Relaxed structures from a DFT study of CH2CO adsorbed on Mo(321)

They can include metastable forms and reference structures, such as a clean host or a free molecule. Learned potentials proposed many of the starting structures, and made any amorphous part.

A slab (C2H2Mo66O), relaxed in rev-vdW-DF2 with the first 30 atoms held:
71
Lattice="9.9571 0 0 -1.9914 11.1768 0 0 0 25" pbc="T T F"
Mo 0 0 6
Mo 7.966 1.863 6
Mo 5.974 3.726 6
Mo 3.983 5.588 6
Mo 1.991 7.451 6
Mo 0 9.314 6
Mo 2.987 0.532 6.841
Mo 0.996 2.395 6.841
Mo 8.961 4.258 6.841
Mo 6.97 6.121 6.841
Mo 4.978 7.983 6.841
Mo 2.987 9.846 6.841
Mo 5.974 1.065 7.683
Mo 3.983 2.927 7.683
Mo 1.991 4.79 7.683
Mo 0 6.653 7.683
Mo 7.966 8.516 7.683
Mo 5.974 10.379 7.683
Mo 8.961 1.597 8.525
Mo 6.97 3.46 8.525
Mo 4.978 5.322 8.525
Mo 2.987 7.185 8.525
Mo 0.996 9.048 8.525
Mo -0.996 10.911 8.525
Mo 3.983 0.266 9.366
Mo 1.991 2.129 9.366
Mo 0 3.992 9.366
Mo 7.966 5.854 9.366
Mo 5.974 7.717 9.366
Mo 3.983 9.58 9.366
Mo 6.976 0.802 10.223
Mo 4.996 2.652 10.205
Mo 3.012 4.526 10.223
Mo 1.021 6.383 10.212
Mo -0.979 8.246 10.211
Mo 6.99 10.11 10.215
Mo 0.039 1.312 11.056
Mo 8.008 3.165 11.056
Mo 6.018 5.023 11.084
Mo 4.027 6.891 11.066
Mo 2.03 8.755 11.068
Mo 0.041 10.622 11.072
Mo 3.007 1.863 11.864
Mo 1.038 3.713 11.892
Mo -0.96 5.561 11.906
Mo 6.996 7.436 11.902
Mo 5.005 9.291 11.909
Mo 3.007 11.171 11.929
Mo 8.033 0.462 12.747
Mo 5.995 2.379 12.833
Mo 3.995 4.223 12.77
Mo 2.004 6.132 12.78
Mo 0.006 7.964 12.756
Mo 7.995 9.828 12.771
Mo 0.996 1.091 13.472
Mo 8.936 2.92 13.49
Mo 6.952 4.847 13.514
Mo 4.94 6.668 13.489
Mo 2.936 8.474 13.482
Mo 0.979 10.408 13.478
Mo 1.969 3.417 14.236
Mo -0.024 5.336 14.217
Mo 7.955 7.157 14.22
Mo 5.924 9.045 14.241
Mo 4.047 10.886 14.263
Mo 3.819 1.633 14.363
C 6.185 1.697 14.905
C 7.044 2.889 14.948
H 8.094 2.616 15.336
H 6.656 3.682 15.632
O 5.216 1.365 15.826

A slab (C2H2Mo66O), relaxed in rev-vdW-DF2 with the first 30 atoms held:
71
Lattice="9.9571 0 0 -1.9914 11.1768 0 0 0 25" pbc="T T F"
Mo 0 0 6
Mo 7.966 1.863 6
Mo 5.974 3.726 6
Mo 3.983 5.588 6
Mo 1.991 7.451 6
Mo 0 9.314 6
Mo 2.987 0.532 6.841
Mo 0.996 2.395 6.841
Mo 8.961 4.258 6.841
Mo 6.97 6.121 6.841
Mo 4.978 7.983 6.841
Mo 2.987 9.846 6.841
Mo 5.974 1.065 7.683
Mo 3.983 2.927 7.683
Mo 1.991 4.79 7.683
Mo 0 6.653 7.683
Mo 7.966 8.516 7.683
Mo 5.974 10.379 7.683
Mo 8.961 1.597 8.525
Mo 6.97 3.46 8.525
Mo 4.978 5.322 8.525
Mo 2.987 7.185 8.525
Mo 0.996 9.048 8.525
Mo -0.996 10.911 8.525
Mo 3.983 0.266 9.366
Mo 1.991 2.129 9.366
Mo 0 3.992 9.366
Mo 7.966 5.854 9.366
Mo 5.974 7.717 9.366
Mo 3.983 9.58 9.366
Mo 6.994 0.794 10.216
Mo 5.001 2.661 10.22
Mo 2.998 4.512 10.21
Mo 1.015 6.374 10.223
Mo -0.973 8.234 10.219
Mo 6.992 10.103 10.21
Mo 5.984 5.039 11.01
Mo 0.04 1.314 11.067
Mo 7.996 3.176 11.078
Mo 4.016 6.888 11.073
Mo 2.033 8.758 11.068
Mo 0.042 10.613 11.063
Mo 3.035 1.839 11.904
Mo 1.036 3.708 11.917
Mo -0.974 5.57 11.93
Mo 6.984 7.431 11.89
Mo 5.02 9.298 11.899
Mo 3.028 11.158 11.896
Mo 8.003 0.52 12.774
Mo 6.018 2.4 12.771
Mo 4.021 4.247 12.774
Mo 2.035 6.116 12.769
Mo 0.016 7.948 12.78
Mo 8.007 9.824 12.763
Mo 1.004 1.071 13.479
Mo 8.994 2.86 13.514
Mo 6.935 4.822 13.547
Mo 4.985 6.676 13.487
Mo 2.959 8.552 13.479
Mo 0.971 10.38 13.481
Mo 3.991 1.56 14.217
Mo 1.989 3.432 14.223
Mo 5.985 9.026 14.231
Mo 3.945 10.899 14.21
Mo -0.075 5.257 14.273
Mo 7.894 7.306 14.316
C 8.044 4.847 15.416
H 8.383 2.722 15.687
C 8.84 3.729 15.829
O 8.525 6.068 15.876
H -0.482 3.782 16.721

A slab (C2H2Mo66O), relaxed in rev-vdW-DF2 with the first 30 atoms held:
71
Lattice="9.9571 0 0 -1.9914 11.1768 0 0 0 25" pbc="T T F"
Mo 0 0 6
Mo 7.966 1.863 6
Mo 5.974 3.726 6
Mo 3.983 5.588 6
Mo 1.991 7.451 6
Mo 0 9.314 6
Mo 2.987 0.532 6.841
Mo 0.996 2.395 6.841
Mo 8.961 4.258 6.841
Mo 6.97 6.121 6.841
Mo 4.978 7.983 6.841
Mo 2.987 9.846 6.841
Mo 5.974 1.065 7.683
Mo 3.983 2.927 7.683
Mo 1.991 4.79 7.683
Mo 0 6.653 7.683
Mo 7.966 8.516 7.683
Mo 5.974 10.379 7.683
Mo 8.961 1.597 8.525
Mo 6.97 3.46 8.525
Mo 4.978 5.322 8.525
Mo 2.987 7.185 8.525
Mo 0.996 9.048 8.525
Mo -0.996 10.911 8.525
Mo 3.983 0.266 9.366
Mo 1.991 2.129 9.366
Mo 0 3.992 9.366
Mo 7.966 5.854 9.366
Mo 5.974 7.717 9.366
Mo 3.983 9.58 9.366
Mo 6.991 0.795 10.208
Mo 5.002 2.657 10.208
Mo 2.991 4.526 10.222
Mo 1.015 6.372 10.209
Mo -0.972 8.249 10.219
Mo 6.996 10.106 10.216
Mo 0.042 1.303 11.07
Mo 8.011 3.175 11.081
Mo 6.013 5.032 11.066
Mo 4.027 6.892 11.074
Mo 2.033 8.744 11.071
Mo 0.04 10.618 11.064
Mo 3.012 1.831 11.892
Mo 1.019 3.715 11.928
Mo -0.971 5.592 11.891
Mo 7.009 7.43 11.905
Mo 5.016 9.288 11.902
Mo 3.026 11.162 11.893
Mo 4.024 4.189 12.738
Mo 7.994 0.521 12.754
Mo 6.007 2.378 12.765
Mo 2.032 6.094 12.818
Mo 0.024 7.972 12.751
Mo 7.986 9.836 12.773
Mo 0.979 1.059 13.486
Mo 8.96 2.952 13.472
Mo 6.928 4.804 13.486
Mo 4.932 6.636 13.511
Mo 2.968 8.588 13.502
Mo 0.965 10.396 13.488
Mo 3.958 1.565 14.222
Mo 7.935 7.173 14.237
Mo 5.954 9.047 14.211
Mo 3.982 10.9 14.22
Mo 2.062 3.413 14.296
Mo -0.116 5.425 14.307
C 2.85 6.764 14.949
C 1.808 5.73 15.111
H 2.496 7.748 15.398
H 3.797 6.454 15.481
O 2.114 4.636 15.867

A slab (C2H2Mo66O), relaxed in rev-vdW-DF2 with the first 30 atoms held:
71
Lattice="9.9571 0 0 -1.9914 11.1768 0 0 0 25" pbc="T T F"
Mo 0 0 6
Mo 7.966 1.863 6
Mo 5.974 3.726 6
Mo 3.983 5.588 6
Mo 1.991 7.451 6
Mo 0 9.314 6
Mo 2.987 0.532 6.841
Mo 0.996 2.395 6.841
Mo 8.961 4.258 6.841
Mo 6.97 6.121 6.841
Mo 4.978 7.983 6.841
Mo 2.987 9.846 6.841
Mo 5.974 1.065 7.683
Mo 3.983 2.927 7.683
Mo 1.991 4.79 7.683
Mo 0 6.653 7.683
Mo 7.966 8.516 7.683
Mo 5.974 10.379 7.683
Mo 8.961 1.597 8.525
Mo 6.97 3.46 8.525
Mo 4.978 5.322 8.525
Mo 2.987 7.185 8.525
Mo 0.996 9.048 8.525
Mo -0.996 10.911 8.525
Mo 3.983 0.266 9.366
Mo 1.991 2.129 9.366
Mo 0 3.992 9.366
Mo 7.966 5.854 9.366
Mo 5.974 7.717 9.366
Mo 3.983 9.58 9.366
Mo 6.996 0.792 10.209
Mo 4.994 2.655 10.209
Mo 3.002 4.517 10.217
Mo 1.007 6.383 10.225
Mo -0.976 8.234 10.209
Mo 6.993 10.098 10.224
Mo 0.047 1.3 11.064
Mo 8.005 3.161 11.064
Mo 6.007 5.035 11.065
Mo 4.018 6.91 11.074
Mo 2.03 8.759 11.093
Mo 0.044 10.621 11.065
Mo 3.031 1.843 11.908
Mo 1.028 3.683 11.905
Mo -0.968 5.55 11.893
Mo 6.996 7.43 11.893
Mo 5.034 9.307 11.892
Mo 3.026 11.144 11.928
Mo 6.002 2.388 12.745
Mo 7.985 0.531 12.787
Mo 4.014 4.258 12.766
Mo 2.038 6.059 12.763
Mo 0.004 7.985 12.796
Mo 7.998 9.833 12.766
Mo 0.993 1.061 13.484
Mo 8.935 2.932 13.496
Mo 6.965 4.804 13.479
Mo 4.94 6.694 13.497
Mo 2.962 8.463 13.575
Mo 0.985 10.485 13.589
Mo 3.977 1.667 14.228
Mo 1.944 3.439 14.248
Mo 0.018 5.248 14.228
Mo 7.875 7.139 14.231
Mo 5.974 9.026 14.215
Mo 4.027 10.928 14.201
C 1.106 8.243 14.619
C 0.093 7.363 15.241
O 1.673 9.313 15.248
H 0.591 6.492 15.804
H -0.5 7.919 16.002
